Relaxed crystal structures

Li2PdBr6 (P-31m), relaxed in r2SCAN+rVV10:
{"group": "P-31m", "cell": {"a": 6.479, "c": 6.249}, "sites": [["Li", "2c", "1/3", "2/3", 0], ["Pd", "1a", 0, 0, 0], ["Br", "6k", 0.3119, 0, 0.2327]]}

LiBePdBr5 (Cm), relaxed in r2SCAN+rVV10:
{"group": "Cm", "cell": {"a": 12.572, "b": 3.618, "c": 9.49, "beta": 109.56}, "sites": [["Li", "2a", 0.3733, 0, 0.3196], ["Be", "2a", 0.5937, 0, 0.1441], ["Pd", "2a", 0.7925, 0, 0.6773], ["Br", "2a", 0.0124, 0, 0.0103], ["Br", "2a", 0.5777, 0, 0.3607], ["Br", "2a", 0.7703, 0, 0.1564], ["Br", "2a", 0.1965, 0, 0.7619], ["Br", "2a", 0.4002, 0, 0.6081]]}

LiBePdBr5 (Pm), relaxed in r2SCAN+rVV10:
{"group": "Pm", "cell": {"a": 6.191, "b": 3.605, "c": 9.251, "beta": 103.99}, "sites": [["Li", "1a", 0, 0, 0], ["Be", "1b", 0.4882, 0.5, 0.1425], ["Pd", "1b", 0.8365, 0.5, 0.6254], ["Br", "1a", 0.4122, 0, 0.2687], ["Br", "1b", 0.2646, 0.5, 0.9234], ["Br", "1b", 0.8336, 0.5, 0.1408], ["Br", "1a", 0.6585, 0, 0.7365], ["Br", "1a", 1.0156, 0, 0.5182]]}

Li3Pd2Br7 (P-1), relaxed in r2SCAN+rVV10:
{"group": "P-1", "cell": {"a": 6.615, "b": 6.624, "c": 6.562, "alpha": 80.93, "beta": 100.19, "gamma": 82.06}, "sites": [["Li", "1a", 0, 0, 0], ["Li", "2i", 0.1534, 0.7318, 0.5836], ["Pd", "2i", 0.712, 0.569, 0.8511], ["Br", "1h", 0.5, 0.5, 0.5], ["Br", "2i", 0.6255, 0.2307, 0.061], ["Br", "2i", 0.8023, 0.9134, 0.6546], ["Br", "2i", 0.0588, 0.3623, 0.787]]}

Li3Pd2Br7 (P-1), no spin, relaxed in r2SCAN+rVV10:
{"group": "P-1", "cell": {"a": 6.62, "b": 6.604, "c": 7.303, "alpha": 76.8, "beta": 87.28, "gamma": 79.26}, "sites": [["Li", "1a", 0, 0, 0], ["Li", "2i", 0.1598, 0.6931, 0.5385], ["Pd", "2i", 0.7196, 0.5572, 0.8574], ["Br", "1h", 0.5, 0.5, 0.5], ["Br", "2i", 0.5984, 0.2374, 0.0376], ["Br", "2i", 0.8494, 0.8821, 0.7068], ["Br", "2i", 0.0357, 0.3482, 0.7609]]}

NaBePdBr5 (Pm), relaxed in r2SCAN+rVV10:
{"group": "Pm", "cell": {"a": 6.429, "b": 3.65, "c": 9.331, "beta": 105.02}, "sites": [["Na", "1a", 0.9625, 0, 0.98], ["Be", "1b", 0.4555, 0.5, 0.1293], ["Pd", "1b", 0.7905, 0.5, 0.6074], ["Br", "1a", 0.3688, 0, 0.2494], ["Br", "1b", 0.259, 0.5, 0.9038], ["Br", "1b", 0.7932, 0.5, 0.1498], ["Br", "1a", 0.6023, 0, 0.7006], ["Br", "1a", 0.9771, 0, 0.5163]]}

LiBePdBr5 (Pm), relaxed in r2SCAN+rVV10:
{"group": "Pm", "cell": {"a": 7.255, "b": 3.601, "c": 8.78, "beta": 101.13}, "sites": [["Li", "1a", 0, 0, 0], ["Be", "1b", 0.4828, 0.5, 0.9196], ["Pd", "1b", 1.0254, 0.5, 0.5251], ["Br", "1a", 0.4441, 0, 0.7659], ["Br", "1b", 0.2648, 0.5, 0.0571], ["Br", "1b", 0.7624, 0.5, 0.0603], ["Br", "1a", 0.8962, 0, 0.6643], ["Br", "1a", 0.1406, 0, 0.3791]]}

LiBePdBr5 (C2/m), relaxed in r2SCAN+rVV10:
{"group": "C2/m", "cell": {"a": 36.031, "b": 3.617, "c": 6.185, "beta": 102.86}, "sites": [["Li", "4i", 0.9016, 0, 0.3204], ["Be", "4i", 0.4334, 0, 0.7862], ["Pd", "4i", 0.3025, 0, 0.1444], ["Br", "4i", 0.9648, 0, 0.7011], ["Br", "4i", 0.377, 0, 0.5704], ["Br", "4i", 0.4346, 0, 0.1338], ["Br", "4i", 0.8324, 0, 0.9728], ["Br", "4i", 0.7732, 0, 0.3176]]}

LiBePdBr5 (P21/m), relaxed in r2SCAN+rVV10:
{"group": "P2_1/m", "cell": {"a": 6.252, "b": 3.61, "c": 18.424, "beta": 105.31}, "sites": [["Li", "2e", 0.0342, 0.25, 0.0957], ["Be", "2e", 0.5099, 0.75, 0.1567], ["Pd", "2e", 0.8537, 0.75, 0.4001], ["Br", "2e", 0.4311, 0.25, 0.2188], ["Br", "2e", 0.2765, 0.75, 0.0457], ["Br", "2e", 0.8524, 0.75, 0.1589], ["Br", "2e", 0.6561, 0.25, 0.4449], ["Br", "2e", 0.0456, 0.25, 0.3529]]}
